Relaxed point defects in YB2 (P6/mmm)

Each is one defect in a periodic cell, named by the atoms that it adds and removes. Nearby atoms may have rearranged, and its site needn't be the most stable one. Unless it was free, the lattice is the bulk crystal's, which may come from another functional.

La in place of one Y atom (B36LaY17), relaxed in r2SCAN:
54
Lattice="4.9484 -2.857 -7.7318 0 5.7139 -7.7318 4.9484 2.857 7.7318" pbc="T T T"
Y 4.948 2.857 -11.599
B 4.948 -0.919 -9.717
B 4.948 0.954 -9.669
B 3.299 1.905 -9.663
B 6.598 1.905 -9.663
B 3.3 3.808 -9.669
B 6.596 3.808 -9.669
B 1.678 4.745 -9.717
B 8.219 4.745 -9.717
B 4.948 4.761 -9.663
Y 3.3 -0.002 -7.732
Y 1.648 2.859 -7.732
Y 4.948 2.857 -7.736
B 4.948 -0.92 -5.751
B 4.948 0.955 -5.795
B 3.3 1.905 -5.804
B 6.597 1.905 -5.804
B 3.301 3.808 -5.795
B 6.595 3.808 -5.795
B 1.678 4.745 -5.751
B 8.219 4.745 -5.751
B 4.948 4.761 -5.804
Y 3.303 0.007 -3.866
Y 6.594 0.007 -3.866
Y 1.657 2.857 -3.866
Y 4.948 2.857 -3.866
Y 8.24 2.857 -3.866
Y 3.303 5.707 -3.866
Y 6.594 5.707 -3.866
B 1.678 0.969 -1.98
B 8.219 0.969 -1.98
B 4.948 6.634 -1.98
B 4.948 0.953 -1.928
B 3.301 1.906 -1.937
B 6.595 1.906 -1.937
B 3.3 3.809 -1.928
B 6.597 3.809 -1.928
B 4.948 4.759 -1.937
La 0 0 0
Y 3.297 0 0
Y 6.6 0 0
Y 1.648 2.855 0
Y 4.948 2.857 0.004
Y 3.3 5.716 0
B 4.948 0.953 1.931
B 3.3 1.906 1.938
B 6.596 1.906 1.938
B 3.299 3.809 1.931
B 6.598 3.809 1.931
B 4.948 4.76 1.938
B 1.678 0.969 1.986
B 8.219 0.969 1.986
B 4.948 6.633 1.986
Y 4.948 2.857 3.868

One Y vacancy (B36Y17), relaxed in r2SCAN:
53
Lattice="4.9484 -2.857 -7.7318 0 5.7139 -7.7318 4.9484 2.857 7.7318" pbc="T T T"
Y 4.948 2.857 -11.559
B 4.948 -0.981 -9.732
B 1.625 4.776 -9.732
B 8.272 4.776 -9.732
B 4.948 0.93 -9.647
B 3.28 1.894 -9.638
B 6.617 1.894 -9.638
B 3.279 3.821 -9.647
B 6.617 3.821 -9.647
B 4.948 4.783 -9.638
Y 3.341 -0.073 -7.732
Y 1.607 2.93 -7.732
Y 4.948 2.857 -7.731
B 4.948 0.943 -5.812
B 3.29 1.9 -5.825
B 6.607 1.9 -5.825
B 3.291 3.814 -5.812
B 6.606 3.814 -5.812
B 4.948 4.772 -5.825
B 4.948 -0.981 -5.729
B 1.624 4.776 -5.729
B 8.272 4.776 -5.729
Y 3.305 0.01 -3.866
Y 6.592 0.01 -3.866
Y 1.661 2.857 -3.866
Y 4.948 2.857 -3.866
Y 8.235 2.857 -3.866
Y 3.305 5.704 -3.866
Y 6.592 5.704 -3.866
B 1.624 0.938 -2.003
B 8.272 0.938 -2.003
B 4.948 6.695 -2.003
B 4.948 0.942 -1.906
B 3.291 1.9 -1.92
B 6.606 1.9 -1.92
B 3.29 3.814 -1.906
B 6.607 3.814 -1.906
B 4.948 4.771 -1.92
Y 3.214 0 0
Y 6.683 0 0
Y 1.607 2.784 0
Y 4.948 2.857 -0.001
Y 3.341 5.787 0
B 4.948 0.931 1.906
B 3.279 1.893 1.915
B 6.617 1.893 1.915
B 3.28 3.82 1.906
B 6.617 3.82 1.906
B 4.948 4.784 1.915
B 1.625 0.938 2
B 8.272 0.938 2
B 4.948 6.695 2
Y 4.948 2.857 3.827

One B vacancy (B35Y18), relaxed in r2SCAN:
53
Lattice="4.9484 -2.857 -7.7318 0 5.7139 -7.7318 4.9484 2.857 7.7318" pbc="T T T"
Y 4.954 2.874 -11.638
B 4.953 0.964 -9.666
B 3.313 1.901 -9.665
B 6.593 1.901 -9.664
B 3.299 3.809 -9.682
B 6.607 3.809 -9.682
B 1.653 4.776 -9.664
B 4.953 4.764 -9.706
B 8.253 4.775 -9.664
B 4.953 -0.95 -9.646
Y 4.953 2.893 -7.779
Y 4.954 -2.837 -7.698
Y 3.319 -0.006 -7.698
Y 6.588 -0.006 -7.698
Y 1.65 2.858 -7.737
B 4.953 1.269 -5.795
B 3.322 1.933 -5.799
B 6.584 1.934 -5.799
B 3.326 3.824 -5.796
B 6.581 3.825 -5.795
B 1.687 4.767 -5.799
B 4.953 4.764 -5.797
B 8.219 4.767 -5.799
Y 3.316 -0.005 -3.905
Y 6.591 -0.004 -3.905
Y 8.261 2.854 -3.85
Y 1.645 2.855 -3.85
Y 4.953 2.891 -3.816
Y 3.331 5.7 -3.815
Y 6.574 5.701 -3.815
B 1.662 0.951 -1.934
B 4.952 0.96 -1.95
B 8.245 0.95 -1.934
B 3.294 1.902 -1.933
B 6.613 1.902 -1.933
B 3.283 3.799 -1.907
B 6.623 3.8 -1.907
B 4.953 4.764 -1.903
B 4.952 6.693 -1.907
Y 3.332 -0.015 -0.047
Y 6.573 -0.014 -0.047
Y 4.953 2.864 -0.004
Y 3.307 5.714 -0.005
B 1.926 0.798 1.937
B 7.979 0.797 1.937
B 4.952 0.93 1.937
B 3.318 1.878 1.934
B 6.589 1.878 1.933
B 3.306 3.812 1.935
B 6.602 3.813 1.935
B 4.953 4.765 1.931
B 4.954 6.667 1.935
Y 4.953 2.87 3.881
